Relaxed point defects in NaMgCs13Ge16 (P21/c)

Each is one defect in a periodic cell, named by the atoms that it adds and removes. Nearby atoms may have rearranged, and its site needn't be the most stable one. Unless it was free, the lattice is the bulk crystal's, which may come from another functional.

One Ge vacancy (Cs26Ge31Mg2Na2, charge -2), loosely relaxed in r2SCAN:
61
Lattice="-0.0576 0 -13.7033 0 -13.7065 0 -13.7127 0 -0.1291" pbc="T T T"
Ge -9.535 -5.905 -13.303
Cs -3.738 -4.288 -13.168
Cs -3.45 -11.219 -13.052
Ge -11.124 -12.651 -13.01
Ge -7.548 -4.259 -12.851
Ge -13.081 -10.941 -12.71
Cs -7.302 -10.33 -11.641
Cs -13.049 -3.096 -11.395
Ge -7.892 -6.345 -11.286
Ge -9.522 -4.382 -11.273
Ge -11.113 -11.004 -11.09
Ge -12.796 -12.911 -11.006
Cs -2.594 -0.639 -10.675
Cs -4.396 -7.462 -10.411
Cs -9.32 -0.649 -10.322
Cs -11.181 -7.498 -10.127
Ge -0.922 -6.041 -9.664
Ge -2.584 -4.134 -9.606
Ge -5.854 -13.215 -9.459
Ge -4.305 -11.224 -9.365
Cs -6.246 -3.479 -9.436
Cs -0.753 -9.923 -9.318
Ge -0.639 -4.074 -7.953
Ge -6.275 -11.167 -7.811
Ge -2.606 -5.783 -7.684
Cs -10.393 -4.433 -7.606
Cs -10.023 -11.045 -7.547
Ge -4.219 -12.821 -7.413
Na -0.037 -6.853 -6.851
Mg -6.894 0.001 -6.919
Cs -0.028 -0.028 -6.827
Ge -9.588 -0.882 -6.446
Ge -11.147 -7.88 -6.159
Cs -3.726 -2.684 -6.223
Cs -3.622 -9.168 -6.08
Ge -7.559 -2.558 -6.083
Ge -13.13 -9.584 -5.882
Cs -13.05 -3.829 -4.477
Ge -9.489 -2.473 -4.483
Ge -7.923 -0.508 -4.407
Cs -7.482 -10.249 -4.33
Ge -11.161 -9.556 -4.267
Ge -12.814 -7.639 -4.162
Cs -2.681 -6.372 -3.58
Cs -4.44 -13.075 -3.506
Cs -9.204 -6.234 -3.51
Cs -11.151 -13.015 -3.197
Ge -0.903 -0.77 -2.834
Ge -2.535 -2.714 -2.726
Ge -5.954 -7.424 -2.577
Cs -6.22 -3.552 -2.634
Cs -0.858 -10.55 -2.476
Ge -4.728 -9.625 -2.164
Ge -0.575 -2.714 -1.103
Cs -9.927 -9.444 -0.754
Cs -10.249 -2.386 -0.754
Ge -2.567 -1.037 -0.833
Ge -4.17 -7.754 -0.5
Na -13.701 -13.651 -0.141
Mg -6.708 -6.822 -0.115
Cs -0.154 -6.819 -0.022

One Ge vacancy (Cs26Ge31Mg2Na2, charge -1, atomic moments summing to 0.3 μB), relaxed in r2SCAN:
61
Lattice="-0.0576 0 -13.7033 0 -13.7065 0 -13.7127 0 -0.1291" pbc="T T T"
Ge -9.521 -5.927 -13.317
Cs -3.735 -4.282 -13.171
Ge -11.119 -12.654 -13.015
Cs -3.325 -11.235 -13.028
Ge -7.519 -4.287 -12.888
Ge -13.09 -10.96 -12.72
Cs -7.401 -10.24 -11.384
Cs -13.038 -3.111 -11.38
Ge -7.865 -6.359 -11.302
Ge -9.478 -4.396 -11.297
Ge -11.125 -11.003 -11.099
Ge -12.787 -12.924 -11.013
Cs -2.587 -0.669 -10.633
Cs -4.384 -7.451 -10.417
Cs -9.346 -0.654 -10.301
Cs -11.182 -7.492 -10.125
Ge -0.918 -6.056 -9.654
Ge -2.586 -4.149 -9.6
Ge -5.866 -13.2 -9.454
Ge -4.303 -11.219 -9.366
Cs -6.255 -3.466 -9.447
Cs -0.727 -9.934 -9.301
Ge -0.642 -4.085 -7.951
Ge -6.267 -11.157 -7.809
Ge -2.608 -5.794 -7.678
Cs -10.069 -11.058 -7.555
Cs -10.392 -4.429 -7.618
Ge -4.222 -12.807 -7.41
Cs -13.738 -0.03 -6.954
Mg -6.891 -13.703 -6.924
Na -0.046 -6.852 -6.827
Ge -9.57 -0.869 -6.43
Cs -3.716 -2.662 -6.257
Ge -11.155 -7.888 -6.152
Cs -3.561 -9.197 -6.108
Ge -7.541 -2.545 -6.071
Ge -13.13 -9.593 -5.872
Cs -13.052 -3.809 -4.478
Ge -9.474 -2.466 -4.477
Cs -7.515 -10.245 -4.404
Ge -7.899 -0.505 -4.401
Ge -11.167 -9.559 -4.253
Ge -12.815 -7.64 -4.147
Cs -2.651 -6.281 -3.618
Cs -4.397 -13.09 -3.54
Cs -9.248 -6.221 -3.495
Cs -11.188 -13.035 -3.218
Ge -0.914 -0.769 -2.83
Cs -6.22 -3.557 -2.651
Ge -2.571 -2.688 -2.732
Ge -5.941 -7.445 -2.618
Cs -0.836 -10.556 -2.487
Ge -4.609 -9.516 -2.241
Ge -0.611 -2.724 -1.106
Cs -10.29 -2.426 -0.762
Ge -2.578 -1.022 -0.827
Cs -10.108 -9.374 -0.738
Ge -4.169 -7.826 -0.479
Na -13.673 -13.699 -0.137
Mg -6.745 -6.871 -0.144
Cs -0.169 -6.81 -0.023

One interstitial Mg atom (Cs26Ge32Mg3Na2, charge +2), relaxed in r2SCAN:
63
Lattice="-0.0576 0 -13.7033 0 -13.7065 0 -13.7127 0 -0.1291" pbc="T T T"
Mg -6.723 -6.726 -13.709
Cs -3.473 -11.309 -13.254
Cs -3.224 -4.333 -13.263
Ge -11.053 -12.388 -13.117
Ge -13.128 -10.811 -12.869
Ge -9.097 -5.104 -12.862
Ge -6.699 -4.264 -12.368
Cs -12.818 -3.068 -11.554
Cs -7.523 -10.568 -11.497
Ge -12.738 -12.76 -11.154
Ge -11.197 -10.746 -11.201
Ge -7.616 -6.431 -11.135
Cs -4.286 -7.775 -10.715
Cs -2.337 -0.738 -10.733
Ge -8.539 -4.169 -10.557
Cs -11.16 -7.239 -10.228
Mg -5.812 -2.855 -10.16
Cs -9.431 -0.485 -10.207
Ge -1.403 -5.734 -9.98
Ge -4.329 -11.605 -9.557
Ge -5.757 -13.693 -9.523
Cs -0.754 -9.871 -9.481
Ge -3.316 -4.084 -9.538
Ge -1.172 -3.881 -8.16
Ge -6.399 -11.529 -8.099
Ge -2.87 -5.866 -7.823
Cs -10.262 -11.05 -7.634
Cs -10.808 -4.044 -7.647
Ge -4.284 -12.991 -7.457
Cs -6.768 -6.068 -7.428
Na -0.197 -6.636 -7.021
Mg -6.936 -0.226 -6.953
Cs -0.387 -0.008 -6.81
Cs -3.433 -9.476 -6.408
Ge -9.588 -0.863 -6.356
Ge -11.223 -7.65 -6.335
Cs -3.933 -2.682 -6.143
Ge -13.184 -9.376 -6.043
Ge -7.668 -2.687 -6.038
Cs -7.601 -10.402 -4.495
Cs -13.105 -3.65 -4.539
Ge -11.209 -9.342 -4.432
Ge -9.566 -2.467 -4.414
Ge -7.868 -0.613 -4.368
Ge -12.882 -7.445 -4.31
Cs -2.653 -6.12 -3.932
Cs -4.444 -13.049 -3.54
Cs -11.209 -12.892 -3.371
Cs -9.48 -6.081 -3.438
Ge -0.945 -0.591 -2.925
Ge -4.476 -9.227 -2.76
Ge -2.475 -2.6 -2.773
Cs -0.783 -10.5 -2.684
Ge -5.979 -7.193 -2.659
Cs -6.173 -3.301 -2.365
Ge -0.458 -2.502 -1.211
Ge -6.288 -9.272 -1.026
Ge -2.53 -0.941 -0.876
Cs -10.091 -9.121 -0.759
Ge -4.157 -7.708 -0.793
Cs -9.892 -1.949 -0.749
Na -13.604 -13.529 -0.255
Cs -0.293 -7.152 -0.212

One interstitial Mg atom (Cs26Ge32Mg3Na2, charge +1, atomic moments summing to 0.3 μB), relaxed in r2SCAN:
63
Lattice="-0.0576 0 -13.7033 0 -13.7065 0 -13.7127 0 -0.1291" pbc="T T T"
Cs -3.555 -4.132 -13.373
Cs -3.4 -11.238 -13.155
Ge -9.333 -5.842 -13.116
Ge -11.122 -12.587 -13.041
Ge -13.098 -10.879 -12.81
Ge -7.305 -4.179 -12.803
Cs -13.136 -3.018 -11.435
Cs -7.529 -10.313 -11.321
Ge -9.243 -4.266 -11.176
Ge -12.843 -12.859 -11.085
Ge -11.185 -10.935 -11.127
Ge -7.689 -6.289 -11.127
Cs -4.233 -7.689 -10.739
Cs -2.792 -0.688 -10.628
Cs -9.238 -0.606 -10.291
Mg -6.151 -4.063 -10.244
Cs -11.233 -7.414 -10.144
Ge -1.121 -6.02 -9.837
Ge -3.013 -4.287 -9.777
Ge -5.928 -13.027 -9.4
Ge -4.306 -11.115 -9.361
Cs -0.724 -9.912 -9.415
Ge -1.047 -4.018 -8.143
Ge -2.8 -5.913 -7.836
Ge -6.231 -10.949 -7.739
Cs -10.561 -4.117 -7.721
Cs -10.085 -11.005 -7.601
Ge -4.256 -12.676 -7.386
Na -0.057 -6.689 -7.003
Cs -6.765 -6.552 -7.031
Mg -6.923 -13.619 -6.946
Cs -0.201 -13.544 -6.842
Cs -3.969 -2.573 -6.554
Ge -9.592 -0.799 -6.406
Cs -3.148 -9.342 -6.215
Ge -11.069 -7.651 -6.241
Ge -7.605 -2.525 -6.161
Ge -13.013 -9.394 -6.003
Cs -13.074 -3.555 -4.674
Ge -9.482 -2.422 -4.473
Ge -7.859 -0.505 -4.422
Cs -7.556 -10.376 -4.309
Ge -11.116 -9.312 -4.318
Ge -12.82 -7.428 -4.294
Cs -2.566 -6.013 -3.918
Cs -4.393 -12.982 -3.599
Cs -11.123 -12.905 -3.275
Cs -9.483 -6.058 -3.302
Ge -2.526 -2.5 -2.924
Ge -0.876 -0.577 -2.912
Ge -4.308 -9.222 -2.681
Ge -5.885 -7.249 -2.727
Cs -0.654 -10.469 -2.588
Cs -6.176 -3.273 -2.645
Ge -0.568 -2.593 -1.274
Ge -6.171 -9.27 -1.006
Ge -2.554 -0.921 -0.943
Ge -4.114 -7.599 -0.78
Cs -10.021 -9.379 -0.72
Cs -10.25 -2.29 -0.749
Na -13.699 -13.592 -0.188
Cs -0.161 -6.892 -0.143
Mg -6.697 -6.741 -0.104

One interstitial Ge atom (Cs26Ge33Mg2Na2, charge +2), relaxed in r2SCAN:
63
Lattice="-0.0576 0 -13.7033 0 -13.7065 0 -13.7127 0 -0.1291" pbc="T T T"
Ge -9.498 -5.916 -13.414
Cs -3.62 -4.314 -13.165
Cs -3.876 -11.605 -13.079
Ge -11.437 -12.271 -12.883
Ge -7.446 -4.321 -12.852
Ge -12.377 -9.925 -12.544
Ge -0.245 -11.696 -11.813
Ge -9.463 -4.439 -11.367
Cs -13.108 -3.467 -11.419
Ge -7.958 -6.454 -11.344
Cs -7.629 -10.225 -11.141
Ge -12.571 -13.498 -10.926
Ge -11.738 -11.207 -10.473
Cs -4.351 -7.543 -10.548
Cs -2.667 -0.792 -10.529
Cs -9.08 -0.9 -10.223
Cs -11.21 -7.449 -9.98
Ge -0.967 -6.143 -9.623
Ge -2.635 -4.25 -9.616
Ge -5.852 -13.243 -9.426
Ge -4.359 -11.221 -9.368
Cs -6.248 -3.86 -9.28
Cs -1.079 -9.706 -8.872
Ge -0.716 -4.142 -7.959
Ge -6.32 -11.21 -7.8
Ge -2.681 -5.873 -7.682
Cs -10.478 -4.352 -7.653
Ge -4.222 -12.763 -7.381
Cs -9.986 -11.089 -7.312
Mg -6.842 -0.067 -6.904
Na -0.078 -6.795 -6.736
Cs -0.366 -13.444 -6.557
Ge -9.52 -0.921 -6.427
Cs -3.713 -2.669 -6.319
Ge -11.192 -7.906 -6.195
Cs -3.897 -9.06 -6.149
Ge -7.509 -2.611 -6.05
Ge -13.143 -9.584 -5.754
Cs -13.005 -3.688 -4.612
Ge -9.445 -2.507 -4.473
Ge -7.859 -0.559 -4.392
Cs -7.444 -10.449 -4.311
Ge -11.11 -9.509 -4.234
Ge -12.724 -7.571 -4.12
Cs -9.12 -6.183 -3.772
Cs -2.53 -6.22 -3.707
Cs -4.357 -13.114 -3.545
Cs -11.17 -13.053 -3.393
Ge -2.517 -2.666 -2.807
Ge -0.882 -0.736 -2.809
Ge -5.824 -7.469 -2.618
Cs -6.164 -3.428 -2.582
Ge -4.256 -9.436 -2.491
Cs -0.692 -10.481 -2.292
Ge -0.565 -2.801 -1.199
Cs -9.681 -9.281 -1.033
Ge -6.167 -9.432 -0.874
Cs -10.2 -2.454 -0.83
Ge -2.557 -1.122 -0.819
Ge -4.113 -7.804 -0.594
Cs -13.245 -6.481 -0.52
Na -13.658 -0.225 -0.214
Mg -6.741 -6.827 -0.111

One interstitial Ge atom (Cs26Ge33Mg2Na2, charge -2), relaxed in r2SCAN:
63
Lattice="-0.0576 0 -13.7033 0 -13.7065 0 -13.7127 0 -0.1291" pbc="T T T"
Na -0.093 -13.552 -13.642
Ge -9.555 -5.927 -13.407
Cs -3.74 -11.296 -13.144
Cs -3.714 -4.224 -13.1
Ge -11.078 -12.916 -12.949
Ge -7.517 -4.33 -12.869
Ge -0.633 -9.331 -12.586
Ge -12.895 -11.19 -12.263
Ge -7.977 -6.468 -11.34
Ge -9.508 -4.477 -11.348
Cs -12.99 -3.093 -11.339
Cs -7.345 -10.173 -11.197
Ge -10.741 -11.359 -10.953
Cs -3.52 -7.725 -10.831
Ge -12.515 -13.21 -10.727
Cs -2.442 -0.522 -10.576
Cs -11.534 -7.808 -10.542
Cs -9.083 -0.832 -10.343
Ge -2.531 -4.031 -9.556
Ge -0.765 -5.848 -9.499
Ge -5.764 -13.294 -9.369
Ge -4.316 -11.241 -9.299
Cs -6.201 -3.856 -9.333
Cs -0.66 -10.349 -9.07
Ge -0.724 -3.913 -7.76
Ge -6.269 -11.252 -7.731
Ge -2.636 -5.712 -7.675
Cs -10.495 -4.573 -7.743
Cs -10.093 -11.156 -7.473
Ge -4.157 -12.799 -7.324
Cs -13.53 -0.282 -6.98
Na -0.035 -6.848 -6.852
Mg -6.865 -0.079 -6.907
Ge -9.569 -0.971 -6.453
Cs -3.484 -9.18 -6.304
Ge -11.143 -7.958 -6.199
Cs -3.734 -2.57 -6.203
Ge -7.561 -2.642 -6.081
Ge -13.161 -9.568 -5.794
Ge -9.494 -2.546 -4.484
Cs -7.634 -10.289 -4.449
Cs -13.061 -3.725 -4.432
Ge -7.911 -0.588 -4.417
Ge -11.209 -9.495 -4.173
Ge -12.786 -7.527 -4.204
Cs -2.617 -6.168 -3.778
Cs -9.343 -6.25 -3.552
Cs -4.418 -13.034 -3.519
Cs -11.197 -13.027 -3.187
Ge -5.992 -7.331 -2.769
Ge -0.966 -0.71 -2.767
Ge -4.445 -9.316 -2.688
Ge -2.594 -2.66 -2.656
Cs -6.266 -3.474 -2.593
Cs -0.834 -10.438 -2.364
Ge -6.404 -9.362 -1.118
Ge -0.634 -2.631 -1.03
Ge -4.302 -7.733 -0.765
Cs -10.307 -2.446 -0.785
Ge -2.621 -0.97 -0.767
Cs -13.345 -6.32 -0.578
Cs -10.337 -9.517 -0.536
Mg -6.882 -6.858 -0.15

One interstitial Ge atom (Cs26Ge33Mg2Na2, charge -4), loosely relaxed in r2SCAN:
63
Lattice="-0.0576 0 -13.7033 0 -13.7065 0 -13.7127 0 -0.1291" pbc="T T T"
Mg -7.099 -6.294 -13.713
Cs -13.577 -7.125 -13.573
Cs -4.713 -12.05 -13.34
Cs -3.618 -4.043 -13.199
Ge -11.143 -12.666 -12.96
Ge -9.801 -6.258 -13.013
Ge -13.131 -10.996 -12.699
Ge -7.34 -3.716 -12.517
Ge -6.095 -1.475 -12.122
Cs -13.016 -3.2 -11.455
Ge -9.531 -4.33 -11.378
Ge -12.879 -13.025 -11.052
Cs -7.667 -10.203 -11.07
Ge -7.994 -6.275 -11.097
Ge -11.254 -11.089 -10.982
Cs -2.586 -0.746 -10.799
Cs -4.546 -7.6 -10.436
Cs -9.46 -0.869 -10.371
Ge -6.075 -0.058 -9.972
Cs -11.181 -7.579 -9.862
Ge -4.671 -11.603 -9.728
Ge -0.926 -6.262 -9.694
Ge -2.485 -4.269 -9.651
Cs -1.103 -10.201 -9.464
Cs -6.169 -3.747 -9.146
Ge -0.53 -4.285 -8.018
Ge -4.008 -12.835 -7.663
Ge -2.583 -5.888 -7.716
Ge -5.93 -11.089 -7.569
Cs -10.08 -4.489 -7.6
Cs -9.931 -11.133 -7.455
Mg -6.799 -13.672 -7.348
Cs -13.685 -13.68 -7.061
Na -13.69 -6.965 -6.974
Cs -3.606 -2.616 -6.457
Ge -9.538 -0.977 -6.465
Cs -3.222 -9.196 -6.095
Ge -11.081 -7.885 -6.003
Ge -7.379 -2.41 -5.968
Ge -13.026 -9.636 -5.817
Cs -12.858 -3.769 -4.608
Ge -7.912 -0.278 -4.573
Cs -7.417 -10.067 -4.424
Ge -9.32 -2.398 -4.36
Ge -11.142 -9.547 -4.104
Ge -12.84 -7.664 -4.088
Cs -4.327 -12.971 -4.047
Cs -2.55 -6.121 -3.607
Cs -9.336 -6.116 -3.272
Cs -11.07 -13.043 -3.146
Ge -0.732 -0.695 -3.113
Ge -2.436 -2.578 -3.016
Ge -5.87 -7.088 -2.497
Ge -4.375 -9.168 -2.438
Cs -0.856 -10.598 -2.328
Cs -6.145 -2.729 -2.242
Ge -0.536 -2.589 -1.316
Ge -2.498 -0.852 -1.196
Ge -6.36 -9.058 -0.862
Cs -10.133 -2.424 -0.689
Cs -9.98 -9.508 -0.612
Ge -4.266 -7.583 -0.467
Na -13.706 -13.652 -0.192

One interstitial Ge atom (Cs26Ge33Mg2Na2, charge +1, atomic moments summing to 0.4 μB), relaxed in r2SCAN:
63
Lattice="-0.0576 0 -13.7033 0 -13.7065 0 -13.7127 0 -0.1291" pbc="T T T"
Ge -9.491 -5.892 -13.378
Cs -3.629 -4.32 -13.158
Cs -3.932 -11.642 -13.095
Ge -11.579 -12.29 -13.012
Ge -7.439 -4.284 -12.885
Ge -12.608 -9.877 -12.539
Ge -0.342 -11.779 -11.934
Ge -9.432 -4.375 -11.361
Cs -13.067 -3.32 -11.353
Ge -7.908 -6.376 -11.317
Cs -7.569 -10.175 -11.118
Ge -12.598 -13.293 -10.732
Ge -11.35 -11.118 -10.749
Cs -4.323 -7.539 -10.512
Cs -2.572 -0.746 -10.527
Cs -9.182 -0.735 -10.235
Cs -11.179 -7.46 -10.053
Ge -0.932 -6.131 -9.633
Ge -2.605 -4.238 -9.612
Ge -5.829 -13.262 -9.419
Cs -6.219 -3.634 -9.373
Ge -4.338 -11.235 -9.344
Cs -0.91 -9.795 -8.977
Ge -0.697 -4.152 -7.939
Ge -6.308 -11.23 -7.784
Ge -2.657 -5.88 -7.69
Cs -10.434 -4.395 -7.652
Ge -4.213 -12.798 -7.374
Cs -10.072 -11.135 -7.357
Mg -6.856 -0.068 -6.892
Na -0.073 -6.847 -6.756
Cs -0.306 -13.524 -6.597
Ge -9.531 -0.936 -6.401
Cs -3.714 -2.691 -6.324
Cs -3.721 -9.159 -6.164
Ge -11.207 -7.943 -6.179
Ge -7.508 -2.614 -6.034
Ge -13.182 -9.601 -5.703
Cs -12.998 -3.732 -4.605
Ge -9.442 -2.525 -4.449
Ge -7.867 -0.566 -4.372
Cs -7.482 -10.409 -4.339
Ge -11.125 -9.532 -4.21
Ge -12.73 -7.587 -4.09
Cs -2.522 -6.259 -3.727
Cs -9.179 -6.217 -3.694
Cs -4.348 -13.111 -3.565
Cs -11.2 -13.062 -3.342
Ge -2.539 -2.735 -2.84
Ge -0.916 -0.792 -2.839
Ge -5.825 -7.444 -2.62
Cs -6.161 -3.46 -2.603
Ge -4.279 -9.431 -2.495
Cs -0.654 -10.491 -2.133
Ge -0.607 -2.847 -1.21
Ge -6.218 -9.422 -0.908
Cs -9.785 -9.322 -0.915
Ge -2.599 -1.16 -0.871
Cs -10.208 -2.4 -0.795
Ge -4.14 -7.82 -0.581
Cs -13.312 -6.488 -0.43
Na -13.697 -0.292 -0.212
Mg -6.761 -6.826 -0.106

One interstitial Ge atom (Cs26Ge33Mg2Na2, charge -1, atomic moments summing to 0.4 μB), relaxed in r2SCAN:
63
Lattice="-0.0576 0 -13.7033 0 -13.7065 0 -13.7127 0 -0.1291" pbc="T T T"
Na -13.687 -0.099 -13.781
Ge -9.519 -5.895 -13.402
Cs -3.48 -11.24 -13.087
Cs -3.653 -4.243 -13.137
Ge -11.047 -12.8 -12.93
Ge -7.466 -4.326 -12.846
Ge -0.442 -9.121 -12.505
Ge -13.112 -11.308 -12.435
Ge -7.959 -6.464 -11.332
Ge -9.468 -4.454 -11.336
Cs -13.028 -3.19 -11.336
Cs -7.47 -10.268 -11.234
Ge -11.023 -11.281 -10.936
Ge -12.643 -13.22 -10.789
Cs -3.811 -7.677 -10.72
Cs -2.539 -0.622 -10.592
Cs -11.441 -7.658 -10.431
Cs -9.196 -0.818 -10.28
Ge -2.57 -4.109 -9.573
Ge -0.853 -5.968 -9.53
Ge -5.833 -13.293 -9.39
Ge -4.348 -11.264 -9.339
Cs -6.217 -3.829 -9.313
Cs -0.684 -10.28 -9.066
Ge -6.3 -11.229 -7.768
Ge -0.721 -3.999 -7.823
Ge -2.664 -5.752 -7.655
Cs -10.454 -4.554 -7.69
Cs -10.081 -11.127 -7.471
Ge -4.216 -12.807 -7.35
Na -0.059 -6.88 -6.852
Cs -13.624 -0.252 -6.916
Mg -6.896 -0.064 -6.904
Ge -9.592 -0.941 -6.423
Cs -3.513 -9.216 -6.272
Cs -3.751 -2.583 -6.253
Ge -11.154 -7.95 -6.215
Ge -7.579 -2.619 -6.067
Ge -13.133 -9.601 -5.777
Cs -13.05 -3.732 -4.509
Ge -9.506 -2.527 -4.466
Cs -7.582 -10.33 -4.387
Ge -7.918 -0.574 -4.398
Ge -11.16 -9.472 -4.179
Ge -12.782 -7.537 -4.219
Cs -2.615 -6.179 -3.788
Cs -9.296 -6.245 -3.573
Cs -4.405 -13.036 -3.523
Cs -11.192 -13.005 -3.21
Ge -0.93 -0.705 -2.815
Ge -5.951 -7.378 -2.715
Ge -2.577 -2.642 -2.739
Ge -4.371 -9.337 -2.625
Cs -6.234 -3.467 -2.596
Cs -0.727 -10.411 -2.295
Ge -0.62 -2.68 -1.122
Ge -6.312 -9.399 -1.032
Cs -10.2 -2.383 -0.768
Ge -2.583 -0.983 -0.821
Ge -4.245 -7.727 -0.718
Cs -13.226 -6.197 -0.734
Cs -10.326 -9.45 -0.528
Mg -6.847 -6.861 -0.136

One interstitial Ge atom (Cs26Ge33Mg2Na2, charge -3, atomic moments summing to 0.4 μB), loosely relaxed in r2SCAN:
63
Lattice="-0.0576 0 -13.7033 0 -13.7065 0 -13.7127 0 -0.1291" pbc="T T T"
Mg -6.966 -6.477 -13.711
Cs -4.746 -12.08 -13.365
Cs -0.12 -7.184 -13.425
Cs -3.637 -4.069 -13.208
Ge -9.688 -6.003 -13.098
Ge -11.164 -12.608 -12.976
Ge -13.159 -10.96 -12.682
Ge -7.347 -3.922 -12.595
Ge -6.197 -1.485 -12.148
Cs -12.999 -3.231 -11.505
Ge -9.472 -4.311 -11.271
Ge -12.891 -13.003 -11.062
Cs -7.663 -10.296 -11.095
Ge -7.927 -6.272 -11.126
Ge -11.268 -11.064 -10.975
Cs -2.6 -0.781 -10.809
Cs -4.512 -7.649 -10.388
Cs -9.514 -0.782 -10.314
Cs -11.143 -7.559 -9.906
Ge -6.068 -0.033 -9.947
Ge -4.636 -11.601 -9.748
Ge -0.899 -6.297 -9.684
Ge -2.463 -4.304 -9.678
Cs -1.078 -10.215 -9.409
Cs -6.147 -3.722 -9.164
Ge -0.505 -4.291 -8.045
Ge -4.04 -12.87 -7.688
Ge -2.556 -5.889 -7.715
Ge -5.929 -11.087 -7.62
Cs -10.116 -4.465 -7.553
Cs -9.945 -11.105 -7.458
Mg -6.826 -13.666 -7.318
Cs -13.667 -13.65 -7.048
Na -13.678 -6.962 -6.955
Cs -3.577 -2.618 -6.461
Ge -9.547 -0.948 -6.456
Cs -3.23 -9.198 -6.098
Ge -11.067 -7.876 -5.996
Ge -7.395 -2.401 -5.969
Ge -13.01 -9.632 -5.791
Cs -12.873 -3.741 -4.583
Ge -7.91 -0.264 -4.561
Cs -7.425 -10.066 -4.47
Ge -9.332 -2.371 -4.357
Cs -4.321 -12.988 -4.051
Ge -11.122 -9.524 -4.086
Ge -12.827 -7.649 -4.075
Cs -2.527 -6.117 -3.635
Cs -9.333 -6.088 -3.255
Cs -11.105 -13.016 -3.174
Ge -0.774 -0.692 -3.074
Ge -2.458 -2.59 -3.001
Ge -5.829 -7.113 -2.518
Ge -4.379 -9.205 -2.443
Cs -0.848 -10.607 -2.332
Cs -6.162 -2.793 -2.272
Ge -0.566 -2.601 -1.292
Ge -2.537 -0.881 -1.165
Ge -6.371 -9.114 -0.902
Cs -10.036 -9.409 -0.569
Cs -10.007 -2.242 -0.637
Ge -4.241 -7.65 -0.462
Na -0.012 -13.645 -0.059

Cs in place of one Ge atom (Cs27Ge31Mg2Na2, charge +1, atomic moments summing to 0.6 μB), relaxed in r2SCAN:
62
Lattice="-0.0576 0 -13.7033 0 -13.7065 0 -13.7127 0 -0.1291" pbc="T T T"
Mg -6.751 -6.852 -13.756
Cs -6.8 -13.68 -13.667
Na -13.463 -13.573 -13.638
Ge -9.385 -5.905 -13.351
Cs -3.542 -4.232 -13.069
Cs -3.02 -11.072 -12.926
Ge -7.39 -4.211 -12.944
Ge -10.714 -12.676 -12.77
Ge -11.96 -10.665 -11.925
Ge -9.36 -4.336 -11.377
Ge -7.756 -6.257 -11.279
Cs -12.919 -2.956 -11.21
Cs -7.745 -10.134 -11.143
Ge -12.444 -12.874 -10.845
Cs -2.47 -0.61 -10.54
Cs -4.302 -7.436 -10.355
Cs -11.121 -7.442 -10.146
Cs -9.284 -0.874 -9.995
Ge -0.825 -6 -9.608
Ge -5.881 -13.166 -9.527
Ge -2.489 -4.097 -9.517
Ge -4.328 -11.175 -9.449
Cs -6.106 -3.452 -9.387
Cs -0.68 -9.919 -9.246
Ge -6.264 -11.137 -7.858
Ge -0.551 -4.055 -7.867
Cs -10.166 -11.097 -7.76
Ge -2.517 -5.771 -7.62
Cs -10.245 -4.42 -7.56
Ge -4.195 -12.788 -7.515
Cs -13.553 -0.12 -7.052
Mg -6.784 -13.672 -6.889
Na -13.63 -6.797 -6.936
Cs -3.421 -9.236 -6.216
Ge -11.034 -7.889 -6.217
Cs -3.573 -2.579 -6.213
Ge -9.398 -0.801 -6.249
Ge -7.389 -2.523 -6.017
Ge -13.048 -9.527 -5.835
Cs -7.409 -10.349 -4.418
Cs -12.943 -3.662 -4.408
Ge -9.28 -2.472 -4.369
Ge -11.016 -9.53 -4.304
Ge -7.649 -0.544 -4.268
Ge -12.613 -7.557 -4.157
Cs -4.073 -13.022 -3.669
Cs -2.445 -6.194 -3.672
Cs -9.156 -6.227 -3.559
Cs -11.012 -13.001 -3.21
Cs -6.033 -3.657 -2.713
Ge -5.781 -7.526 -2.558
Ge -2.451 -2.549 -2.6
Ge -0.748 -0.656 -2.636
Cs -0.464 -10.477 -2.375
Ge -4.139 -9.417 -2.441
Ge -0.531 -2.616 -0.93
Ge -6.048 -9.505 -0.802
Cs -9.848 -9.416 -0.842
Cs -10.378 -2.452 -0.768
Ge -2.464 -0.878 -0.674
Ge -4.067 -7.756 -0.541
Cs -13.312 -6.499 -0.161

Cs in place of one Ge atom (Cs27Ge31Mg2Na2, charge +3), relaxed in r2SCAN:
62
Lattice="-0.0576 0 -13.7033 0 -13.7065 0 -13.7127 0 -0.1291" pbc="T T T"
Mg -7.018 -6.549 -13.653
Cs -6.604 -0.383 -13.579
Ge -9.596 -5.769 -13.283
Ge -11.047 -12.645 -13.058
Cs -3.621 -4.295 -13.048
Ge -7.581 -4.026 -12.955
Cs -2.945 -11.166 -12.939
Ge -12.972 -10.88 -12.877
Ge -9.527 -4.161 -11.366
Cs -13.104 -3.013 -11.338
Ge -11.095 -10.926 -11.183
Cs -7.545 -9.999 -11.186
Ge -7.896 -6.04 -11.202
Ge -12.787 -12.812 -11.112
Cs -2.543 -0.654 -10.58
Cs -11.173 -7.392 -10.062
Cs -4.503 -7.356 -10.132
Cs -9.506 -0.55 -10.132
Ge -0.967 -6.021 -9.653
Ge -5.936 -13.111 -9.628
Ge -4.325 -11.161 -9.532
Ge -2.62 -4.099 -9.526
Cs -0.66 -9.853 -9.418
Cs -6.21 -3.278 -9.402
Ge -0.621 -4.042 -7.967
Ge -6.262 -11.095 -7.94
Ge -4.245 -12.795 -7.62
Cs -10.179 -11.002 -7.642
Ge -2.587 -5.752 -7.615
Cs -10.307 -4.326 -7.593
Cs -13.681 -13.662 -7.124
Mg -6.862 -13.63 -6.992
Na -13.687 -6.764 -6.994
Cs -3.309 -9.33 -6.333
Cs -3.636 -2.534 -6.3
Ge -9.484 -0.723 -6.332
Ge -11.14 -7.833 -6.166
Ge -7.475 -2.442 -6.063
Ge -13.126 -9.506 -5.892
Cs -7.65 -10.357 -4.684
Cs -13.043 -3.601 -4.519
Ge -9.387 -2.377 -4.441
Ge -11.173 -9.481 -4.256
Ge -7.755 -0.45 -4.337
Ge -12.819 -7.556 -4.165
Cs -4.215 -13.023 -3.827
Cs -2.505 -6.12 -3.815
Cs -9.437 -6.137 -3.528
Cs -11.179 -12.985 -3.279
Cs -6.235 -3.604 -2.841
Ge -1.016 -0.738 -2.767
Ge -2.704 -2.631 -2.704
Cs -0.642 -10.598 -2.553
Ge -4.36 -9.321 -2.352
Ge -6.381 -8.059 -2.119
Ge -0.773 -2.686 -1.051
Cs -10.601 -2.413 -0.885
Cs -10.001 -9.41 -0.786
Ge -2.729 -0.955 -0.791
Ge -4.536 -7.916 -0.391
Na -13.686 -13.662 -0.159
Cs -13.394 -6.734 -0.172
